Relaxed structures: MgIn2SeSTe2

In MgIn2SeSTe2, every In atom was replaced by Al, Sc, Ga or Tl. Each began in the structure of MgIn2SeSTe2, and the atoms and the lattice relaxed within its symmetry.

MgIn2SeSTe2 (P1), relaxed in r2SCAN+SOC (our DFT code):
7
Lattice="4.2551 -5.9208 0.0121 4.249 5.9167 0.0553 -4.18 0.0178 4.3869" pbc="T T T"
S 2.156 -1.361 0.065
Se 6.346 -1.449 0.066
In 2.159 -2.726 2.169
Te 0.265 1.732 2.162
Te 4.046 1.732 2.288
Mg -4.124 -0.044 4.38
In 0.035 0.107 4.418

MgIn2SeSTe2 (P1), relaxed in LDA (CP2K):
7
Lattice="4.1867 -5.7746 0.0245 4.1783 5.7687 0.0481 -4.108 0.0114 4.2756" pbc="T T T"
Se 6.232 -1.474 0.153
In 2.131 -2.673 2.114
Te 0.35 1.753 2.121
Te 3.903 1.751 2.232
S -1.975 -1.386 4.252
Mg -4.063 -0.037 4.272
In 0.032 0.092 4.31

MgAl2SeSTe2 (P1), relaxed in PBEsol (our DFT code):
7
Lattice="4.1304 -5.4299 0.0398 4.1116 5.417 0.0856 -4.0201 0.0219 4.244" pbc="T T T"
Al 4.071 0.039 0.069
S 2.214 -1.294 0.163
Al 2.118 -2.462 2.12
Te 3.993 1.629 2.146
Te 0.211 1.625 2.227
Mg -3.961 -0.036 4.239
Se 2.014 -1.351 4.259

MgAl2SeSTe2 (P1), relaxed in r2SCAN+SOC (our DFT code):
7
Lattice="4.1583 -5.5114 0.0339 4.1387 5.4978 0.0863 -4.0503 0.0249 4.281" pbc="T T T"
Al 4.099 0.032 0.067
S 2.228 -1.278 0.206
Al 2.131 -2.49 2.134
Te 0.157 1.614 2.247
Te 4.072 1.616 2.155
Se 2.025 -1.333 4.247
Mg -3.993 -0.029 4.278

MgAl2SeSTe2 (P1), relaxed in LDA (CP2K):
7
Lattice="4.0921 -5.4013 0.0432 4.073 5.3879 0.0808 -3.9827 0.019 4.1983" pbc="T T T"
S 2.204 -1.308 0.146
Al 4.032 0.036 0.069
Al 2.101 -2.456 2.097
Te 3.939 1.637 2.113
Te 0.228 1.63 2.213
Se 1.989 -1.365 4.232
Mg -3.934 -0.023 4.19

MgSc2SeSTe2 (P1), relaxed in PBEsol (our DFT code):
7
Lattice="4.2482 -5.8185 -0.0767 4.247 5.8188 -0.0961 -4.3007 -0.0079 4.4783" pbc="T T T"
S 2.12 -1.324 0.053
Sc 2.096 -2.644 2.096
Te 4.029 1.673 2.06
Te 0.172 1.689 2.245
Se 2.072 -1.411 4.332
Sc -0.107 -0.061 4.377
Mg -4.25 0.02 4.474

MgSc2SeSTe2 (P1), relaxed in r2SCAN+SOC (our DFT code):
7
Lattice="4.2723 -5.9919 -0.0717 4.2736 5.9935 -0.0582 -4.3028 0.0038 4.5194" pbc="T T T"
S 2.138 -1.32 0.111
Sc 2.119 -2.707 2.134
Te 4.131 1.679 2.134
Te 0.116 1.689 2.252
Se 2.104 -1.398 4.349
Sc -0.081 -0.025 4.447
Mg -4.253 0.019 4.518

MgSc2SeSTe2 (P1), relaxed in LDA (CP2K):
7
Lattice="4.2445 -5.6772 -0.0645 4.2326 5.6701 -0.1082 -4.2919 -0.0129 4.4259" pbc="T T T"
Se 6.356 -1.403 -0.11
S 2.122 -1.329 0.027
Te 3.983 1.664 2.012
Sc 2.099 -2.599 2.076
Te 0.208 1.685 2.24
Sc -0.108 -0.092 4.318
Mg -4.249 0.033 4.418

MgGa2SeSTe2 (P1), relaxed in r2SCAN+SOC (our DFT code):
7
Lattice="4.1488 -5.5262 0.0389 4.1281 5.5118 0.089 -4.0362 0.0247 4.2648" pbc="T T T"
Ga 4.091 0.068 0.07
S 2.215 -1.296 0.171
Ga 2.127 -2.522 2.131
Te 0.192 1.638 2.227
Te 4.034 1.634 2.171
Se 2.025 -1.348 4.267
Mg -3.976 -0.05 4.265

MgGa2SeSTe2 (P1), relaxed in LDA (CP2K):
7
Lattice="4.079 -5.4254 0.0485 4.0577 5.4104 0.0883 -3.9619 0.021 4.1754" pbc="T T T"
Mg 0.046 -0.059 0.005
S 2.189 -1.328 0.105
Ga 4.017 0.068 0.074
Ga 2.1 -2.489 2.087
Te 3.901 1.653 2.133
Te 0.27 1.659 2.192
Se 1.986 -1.381 4.247

MgTl2SeSTe2 (P1), relaxed in PBEsol (our DFT code):
7
Lattice="4.2301 -5.9587 0.0208 4.2079 5.9429 0.0665 -4.1367 0.025 4.3111" pbc="T T T"
Mg 0.056 -0.075 0
Se 6.32 -1.517 0.212
Tl 2.15 -2.795 2.142
Te 0.417 1.821 2.078
Te 3.872 1.789 2.316
S -2.029 -1.394 4.255
Tl 0.053 0.142 4.34

MgTl2SeSTe2 (P1), relaxed in r2SCAN+SOC (our DFT code):
7
Lattice="4.2727 -6.0348 0.0113 4.2591 6.0251 0.0572 -4.1931 0.022 4.3906" pbc="T T T"
Se 6.396 -1.489 0.133
Te 0.335 1.789 2.115
Tl 2.165 -2.812 2.173
Te 3.989 1.772 2.339
S -2.064 -1.374 4.39
Tl 0.044 0.148 4.417
Mg 0.124 5.964 4.444

MgTl2SeSTe2 (P1), relaxed in LDA (CP2K):
7
Lattice="4.2076 -5.8927 0.0247 4.1955 5.8841 0.0432 -4.1291 0.0114 4.2703" pbc="T T T"
Se 6.297 -1.513 0.231
Tl 2.139 -2.761 2.111
Te 0.431 1.812 2.069
Te 3.84 1.799 2.274
S -2.028 -1.423 4.167
Mg -4.085 -0.049 4.268
Tl 0.036 0.113 4.296

MgSc2SeSTe2 (P1), held on the lattice of MgIn2SeSTe2, relaxed in r2SCAN (our DFT code):
7
Lattice="4.2557 -5.9186 0.0123 4.2493 5.9142 0.0559 -4.1801 0.0181 4.3862" pbc="T T T"
Sc 4.209 -0.006 0.035
S 2.146 -1.322 0.123
Sc 2.16 -2.668 2.166
Te 0.184 1.687 2.211
Te 4.127 1.69 2.24
Se 2.186 -1.391 4.394
Mg -4.127 0.004 4.38

MgSc2SeSTe2 (P1), held on the lattice of MgIn2SeSTe2, relaxed in PBEsol (our DFT code):
7
Lattice="4.2108 -5.8362 0.0231 4.2044 5.8318 0.0638 -4.1256 0.0171 4.3152" pbc="T T T"
Sc 4.167 -0.015 0.045
Se 6.297 -1.429 0.065
S 2.129 -1.337 0.087
Sc 2.142 -2.637 2.139
Te 0.236 1.7 2.194
Te 4.033 1.708 2.206
Mg -4.071 0.01 4.305

MgSc2SeSTe2 (P1), held on the lattice of MgIn2SeSTe2, relaxed in r2SCAN+SOC (our DFT code):
7
Lattice="4.2552 -5.9208 0.0121 4.2491 5.9167 0.0554 -4.18 0.0179 4.387" pbc="T T T"
Sc 4.209 -0.006 0.034
S 2.146 -1.323 0.123
Sc 2.16 -2.668 2.166
Te 0.184 1.687 2.212
Te 4.128 1.69 2.24
Se 2.185 -1.392 4.394
Mg -4.127 0.004 4.381

MgSc2SeSTe2 (P1), held on the lattice of MgIn2SeSTe2, relaxed in LDA (CP2K):
7
Lattice="4.1869 -5.7755 0.0249 4.1783 5.7694 0.0482 -4.1079 0.0113 4.2754" pbc="T T T"
Se 6.251 -1.439 0.078
S 2.126 -1.348 0.065
Sc 2.13 -2.619 2.114
Te 0.255 1.707 2.191
Te 3.99 1.71 2.157
Mg -4.065 0.017 4.266
Sc 0.033 -0.015 4.31
